Relaxed surfaces of CeTh3O8 (Pm-3m)

Miller indices refer to the conventional cell with roughly a = 5.6 Å. A slab's termination, or an adsorbate's site, needn't be the most stable one. Unless it was free, the lattice is the bulk crystal's, which may come from another functional.

A (111) slab (4 Ce, 32 O and 12 Th atoms), relaxed in r2SCAN:
48
Lattice="7.868 0 0 3.934 6.8139 0 0 0 26.9026" pbc="T T F"
O 0 0 7.89
O 5.945 3.432 7.913
O 9.791 3.432 7.913
O 7.868 6.763 7.913
Th 1.964 1.134 8.657
Th 5.904 1.134 8.657
Th 3.934 4.546 8.657
Ce 7.868 4.543 8.682
O 3.934 2.271 9.476
O 7.868 2.268 9.477
O 5.898 5.68 9.477
O 9.838 5.68 9.477
O 1.989 1.149 11.018
O 5.879 1.149 11.018
O 3.934 4.517 11.018
O 7.868 4.543 11.023
Ce 3.934 2.271 11.831
Th 7.868 2.27 11.844
Th 5.9 5.679 11.844
Th 9.837 5.679 11.844
O 3.934 0.025 12.635
O 1.989 3.394 12.635
O 5.879 3.394 12.635
O 0 0 12.655
O 3.934 2.271 14.248
O 7.868 2.246 14.268
O 5.879 5.691 14.268
O 9.857 5.691 14.268
Ce 0 0 15.071
Th 3.934 0.002 15.059
Th 1.969 3.406 15.059
Th 5.9 3.406 15.059
O 1.945 1.123 15.885
O 5.923 1.123 15.885
O 7.868 4.543 15.879
O 3.934 4.568 15.885
O 0 0 17.426
O 3.934 0.003 17.425
O 1.97 3.405 17.425
O 5.898 3.405 17.425
Th 1.97 1.137 18.246
Th 5.898 1.137 18.246
Th 3.934 4.539 18.246
Ce 7.868 4.543 18.221
O 3.934 2.271 19.013
O 7.868 2.322 18.99
O 5.945 5.653 18.99
O 9.791 5.653 18.99

A (221) slab (6 Ce, 48 O and 18 Th atoms), relaxed in r2SCAN with the first 28 atoms held:
72
Lattice="7.868 0 0 3.934 11.802 0 0 0 26.7626" pbc="T T F"
O 1.951 1.322 11.519
O 5.917 1.322 11.519
O 3.934 7.229 11.504
O 7.868 7.218 11.535
Th 3.934 2.623 11.979
Ce 7.868 2.623 11.979
O 1.951 3.923 12.439
O 5.917 3.923 12.439
O 3.934 9.83 12.423
O 7.868 9.819 12.454
Th 5.901 11.146 12.906
Th 9.835 11.146 12.906
O 3.934 0.661 13.389
O 7.868 0.672 13.358
O 5.917 6.568 13.374
O 9.819 6.568 13.374
Th 3.934 7.868 13.833
Ce 7.868 7.868 13.833
O 3.934 3.262 14.309
O 7.868 3.273 14.278
O 5.917 9.168 14.293
O 9.819 9.168 14.293
Th 1.967 4.59 14.761
Th 5.901 4.59 14.761
O 1.983 0.011 15.228
O 5.885 0.011 15.228
O 3.934 5.906 15.244
O 7.868 5.917 15.213
O 1.932 2.47 7.856
O 5.937 2.47 7.856
Th 7.868 3.763 8.393
Ce 3.934 3.806 8.457
O 2.039 5.006 8.712
O 5.829 5.006 8.712
O 3.934 11.104 8.817
O 7.868 11.141 8.787
Th 1.962 0.595 9.227
Th 5.906 0.595 9.227
O 3.934 1.973 9.689
O 7.868 1.961 9.733
O 5.86 7.997 9.734
O 9.876 7.997 9.734
Ce 3.934 9.196 10.182
Th 7.868 9.2 10.167
O 7.868 4.573 10.525
O 3.934 4.578 10.573
O 5.904 10.515 10.64
O 9.832 10.515 10.64
Th 5.895 5.955 10.954
Th 9.841 5.955 10.954
Ce 3.934 1.249 15.792
Th 7.868 1.272 15.779
O 3.934 8.484 16.109
O 7.868 8.5 16.083
O 1.981 2.629 16.199
O 5.887 2.629 16.199
Th 5.9 9.818 16.573
Th 9.836 9.818 16.573
O 1.955 5.253 17.035
O 5.913 5.253 17.035
O 3.934 11.035 17.001
O 7.868 11.088 16.997
Ce 3.934 6.615 17.49
Th 7.868 6.61 17.51
O 5.869 7.855 17.94
O 9.867 7.855 17.94
O 3.934 2.191 18.032
O 7.868 2.19 18.027
Th 1.969 3.426 18.336
Th 5.899 3.426 18.336
O 3.934 4.816 18.844
O 7.868 4.747 18.903
